Relaxed structures: R-3m Ba3Nb2O8(0001) on Pnma SrCO3(001)

2 cells of Ba3Nb2O8(0001) on 2 of SrCO3(001), with [1-210] along [100]; the film is strained by −1.5% and −1.8% in the plane and +1.3% along its normal. The learned potential PET-MAD placed the film on the substrate, for up to three pairs of terminations. DFT then relaxed up to 6 Å on each side of the interface, with the rest of the substrate held and the rest of the film rigid, and the same atoms of each slab alone.

The strained slab of R-3m Ba3Nb2O8(0001) alone (18 Ba, 12 Nb and 48 O atoms), relaxed in r2SCAN+rVV10:
78
Lattice="0 5.9142 0 -10.2148 0 0 0 0 33.6" pbc="T T F"
Ba -6.267 2.272 6.849
Ba -1.154 5.228 6.848
O -8.495 0.927 7.349
O -4.02 0.985 7.422
O -1.174 1.886 7.445
O -9.123 3.936 7.427
O -3.384 3.89 7.355
O -6.28 4.842 7.456
Nb -2.867 2.271 8.06
Nb -7.976 5.227 8.064
O -6.332 2.284 9.295
O -1.224 5.246 9.295
Ba -9.638 2.228 9.542
Ba -4.527 5.192 9.541
O -2.934 2.346 9.909
O -8.053 5.314 9.912
Nb -6.273 2.259 11.147
Nb -1.165 5.216 11.147
O -5.404 0.766 11.782
O -0.308 0.801 11.786
O -7.997 2.262 11.785
O -0.296 3.723 11.782
O -5.416 3.758 11.786
O -2.889 5.219 11.785
Ba -2.866 2.262 12.474
Ba -7.973 5.219 12.474
Ba -9.678 2.263 13.917
Ba -4.571 5.22 13.917
O -7.134 0.768 14.605
O -2.032 0.803 14.607
O -4.547 2.256 14.603
O -2.026 3.725 14.605
O -7.139 3.76 14.607
O -9.655 5.213 14.603
Nb -6.273 2.264 15.254
Nb -1.166 5.221 15.254
O -9.681 2.262 16.501
O -4.573 5.219 16.501
Ba -2.868 2.263 16.8
Ba -7.976 5.22 16.8
O -6.27 2.265 17.101
O -1.162 5.222 17.101
Nb -9.677 2.26 18.347
Nb -4.569 5.217 18.347
O -8.809 0.766 18.994
O -3.713 0.801 18.997
O -1.187 2.262 18.997
O -3.701 3.723 18.994
O -8.821 3.758 18.997
O -6.294 5.219 18.997
Ba -6.271 2.262 19.686
Ba -1.163 5.219 19.686
Ba -2.868 2.263 21.129
Ba -7.976 5.22 21.129
O -5.436 0.803 21.819
O -0.324 0.768 21.817
O -7.952 2.256 21.815
O -5.431 3.725 21.817
O -0.329 3.76 21.819
O -2.845 5.213 21.815
Nb -9.678 2.264 22.457
Nb -4.571 5.221 22.457
O -2.847 2.239 23.674
O -7.954 5.196 23.674
Ba -6.282 2.274 24.069
Ba -1.174 5.231 24.069
O -9.665 2.246 24.311
O -4.558 5.203 24.311
Nb -2.863 2.259 25.526
Nb -7.971 5.216 25.526
O -7.457 0.951 26.165
O -1.702 0.988 26.181
O -4.553 1.883 26.155
O -6.809 3.945 26.181
O -2.349 3.908 26.165
O -9.661 4.84 26.155
Ba -9.672 2.268 26.766
Ba -4.565 5.225 26.766
